Relaxed surfaces of Sc2NiAl8 (P4/mmm)

Miller indices refer to the conventional cell with roughly a = 4.1 Å, c = 10.8 Å. A slab's termination, or an adsorbate's site, needn't be the most stable one. Unless it was free, the lattice is the bulk crystal's, which may come from another functional.

A (113) slab (40 Al, 5 Ni and 10 Sc atoms), relaxed in r2SCAN:
55
Lattice="5.8133 0 0 2.9066 13.7987 0 0 0 24.4966" pbc="T T F"
Al 4.33 13.76 7.368
Al 7.296 13.76 7.368
Al 2.907 2.536 7.466
Sc 5.813 2.481 7.607
Al 1.479 5.007 7.592
Al 4.335 5.007 7.592
Al 5.813 7.639 7.783
Al 4.346 10.079 7.849
Al 7.281 10.079 7.849
Sc 2.907 7.581 7.905
Ni 5.813 11.997 7.925
Al 4.344 12.008 9.714
Al 7.282 12.008 9.714
Al 5.813 0.686 9.834
Sc 2.907 0.716 9.866
Al 1.485 3.229 9.939
Al 4.328 3.229 9.939
Ni 2.907 10.098 10.044
Al 2.907 5.724 10.1
Sc 5.813 5.711 10.134
Al 4.396 8.221 10.229
Al 7.23 8.221 10.229
Al 4.348 10.204 11.989
Al 7.279 10.204 11.989
Sc 2.907 12.679 12.127
Al 5.813 12.667 12.107
Al 1.453 1.389 12.248
Al 4.36 1.389 12.248
Ni 5.813 8.288 12.248
Sc 2.907 3.897 12.37
Al 5.813 3.909 12.389
Al 1.466 6.372 12.507
Al 4.348 6.372 12.507
Al 4.396 8.356 14.267
Al 7.23 8.356 14.267
Al 2.907 10.852 14.396
Sc 5.813 10.865 14.363
Ni 2.907 6.479 14.453
Sc 5.813 2.062 14.63
Al 4.328 13.348 14.558
Al 7.298 13.348 14.558
Al 2.907 2.092 14.663
Al 1.469 4.568 14.783
Al 4.344 4.568 14.783
Ni 5.813 4.579 16.571
Al 1.467 6.498 16.647
Al 4.346 6.498 16.647
Sc 2.907 8.995 16.591
Al 5.813 8.937 16.714
Sc 2.907 0.297 16.89
Al 4.335 11.57 16.904
Al 7.292 11.57 16.904
Al 5.813 0.242 17.031
Al 1.483 2.817 17.128
Al 4.33 2.817 17.128

A (001) slab (16 Al, 2 Ni and 4 Sc atoms), relaxed in r2SCAN with the first 8 atoms held:
22
Lattice="5.8133 0 0 0 5.8133 0 0 0 23.6294" pbc="T T F"
Al 1.453 1.453 10.088
Al 4.36 1.453 10.088
Al 1.453 4.36 10.088
Al 4.36 4.36 10.088
Sc 0 0 12.095
Al 2.907 0 12.053
Al 0 2.907 12.053
Sc 2.907 2.907 12.095
Al 1.887 1.023 7.541
Al 4.793 1.886 7.541
Al 1.023 3.93 7.541
Al 3.929 4.793 7.541
Ni 0.001 0 8.732
Ni 2.907 2.908 8.732
Al 1.453 1.453 14.154
Al 4.36 1.453 14.154
Al 1.453 4.36 14.154
Al 4.36 4.36 14.154
Al 2.906 0 16.079
Al 5.812 2.906 16.079
Sc 0 -0.001 16.189
Sc 2.906 2.906 16.189

A (112) slab (80 Al, 10 Ni and 20 Sc atoms), relaxed in r2SCAN:
110
Lattice="11.6265 0 0 0 12.1722 0 0 0 27.6686" pbc="T T F"
Ni 11.625 12.065 7.695
Al 1.474 10.228 7.964
Al 10.151 10.23 7.971
Al 4.406 10.148 8.103
Al 7.213 10.152 8.11
Al 5.813 7.812 8.299
Al 11.625 7.853 8.286
Sc 2.892 7.798 8.443
Sc 8.732 7.799 8.45
Al 1.461 5.293 8.604
Al 4.329 5.301 8.608
Al 7.298 5.301 8.615
Al 10.163 5.294 8.611
Al 2.93 2.879 8.929
Al 8.697 2.883 8.938
Sc 11.625 2.811 8.992
Sc 5.814 2.896 9.083
Al 1.524 0.44 9.3
Al 4.422 0.443 9.299
Al 7.21 0.449 9.308
Al 10.102 0.443 9.306
Ni 2.964 10.791 9.998
Ni 8.661 10.793 10
Al 4.394 8.913 10.619
Al 7.236 8.913 10.623
Al 1.424 8.954 10.567
Al 10.198 8.954 10.572
Al 2.904 6.468 10.946
Sc 5.814 6.45 11.01
Al 8.722 6.469 10.958
Sc 11.625 6.475 10.991
Al 1.467 3.985 11.212
Al 4.329 3.992 11.242
Al 10.155 3.986 11.222
Al 7.3 3.993 11.251
Sc 2.91 1.512 11.624
Al 5.816 1.487 11.586
Sc 8.717 1.512 11.636
Al 11.625 1.481 11.553
Al 1.468 11.241 11.881
Al 4.379 11.24 11.901
Al 7.253 11.24 11.908
Al 10.153 11.241 11.888
Ni 11.62 9.403 12.528
Ni 5.819 9.381 12.573
Al 4.357 7.541 13.198
Al 7.273 7.537 13.213
Al 1.456 7.555 13.178
Al 10.168 7.55 13.194
Al 0.002 5.11 13.52
Sc 2.903 5.096 13.502
Al 5.811 5.107 13.544
Sc 8.723 5.099 13.528
Al 1.445 2.616 13.82
Al 4.36 2.616 13.834
Al 7.275 2.615 13.849
Al 10.173 2.616 13.834
Al 2.909 0.124 14.124
Al 8.718 0.122 14.149
Sc 11.623 0.133 14.14
Sc 5.817 0.135 14.167
Al 7.263 9.848 14.491
Al 1.447 9.866 14.456
Al 4.363 9.862 14.471
Al 10.179 9.853 14.475
Ni 2.901 8.022 15.096
Ni 8.726 8 15.14
Al 1.467 6.163 15.76
Al 4.341 6.164 15.768
Al 7.252 6.163 15.788
Al 10.193 6.162 15.781
Sc 0.003 3.719 16.033
Sc 5.81 3.719 16.045
Al 2.904 3.744 16.083
Al 8.722 3.75 16.115
Al 1.42 1.239 16.418
Al 4.391 1.24 16.427
Al 10.191 1.245 16.447
Al 7.253 1.246 16.456
Al 5.816 10.935 16.723
Sc 8.721 10.928 16.677
Al 11.624 10.935 16.711
Sc 2.906 10.954 16.658
Al 1.484 8.491 17.045
Al 4.326 8.491 17.05
Al 7.296 8.449 17.101
Al 10.148 8.449 17.097
Ni 0.059 6.611 17.669
Ni 5.756 6.613 17.671
Al 1.509 4.782 18.361
Al 4.298 4.788 18.37
Al 7.196 4.792 18.368
Al 10.244 4.789 18.363
Sc 2.906 2.336 18.585
Al 0.023 2.349 18.73
Al 5.79 2.352 18.739
Sc 8.721 2.42 18.677
Al 1.422 12.102 19.054
Al 4.391 12.103 19.061
Al 7.259 12.111 19.065
Al 10.183 12.109 19.058
Sc 5.828 9.606 19.225
Sc 11.614 9.604 19.218
Al 2.907 9.591 19.369
Al 8.721 9.551 19.383
Al 1.507 7.251 19.558
Al 4.313 7.255 19.565
Al 7.245 7.175 19.704
Al 10.196 7.174 19.698
Ni 8.722 5.338 19.974

A (100) slab (24 Al, 3 Ni and 6 Sc atoms), relaxed in r2SCAN with the first 11 atoms held:
33
Lattice="4.1106 0 0 0 10.6943 0 0 0 25.1765" pbc="T T F"
Ni 0 0 11.561
Al 2.055 1.319 11.561
Sc 0 3.326 11.561
Al 2.055 5.347 11.561
Sc 0 7.368 11.561
Al 2.055 9.375 11.561
Al 0 1.319 13.616
Al 2.055 3.284 13.616
Al 0 5.347 13.616
Al 2.055 7.411 13.616
Al 0 9.375 13.616
Al 2.055 1.303 7.433
Sc 0 3.3 7.425
Sc 0 7.394 7.425
Al 2.055 9.391 7.433
Al 2.055 5.347 7.544
Ni 0 0 7.56
Al 0 1.326 9.495
Al 2.055 3.307 9.478
Al 0 5.347 9.483
Al 2.055 7.388 9.478
Al 0 9.368 9.495
Ni 0 0 15.661
Al 2.055 1.321 15.724
Sc 0 3.313 15.654
Al 2.055 5.347 15.719
Sc 0 7.381 15.654
Al 2.055 9.373 15.724
Al 0 1.333 17.784
Al 2.055 3.301 17.758
Al 0 5.347 17.761
Al 2.055 7.393 17.758
Al 0 9.362 17.784
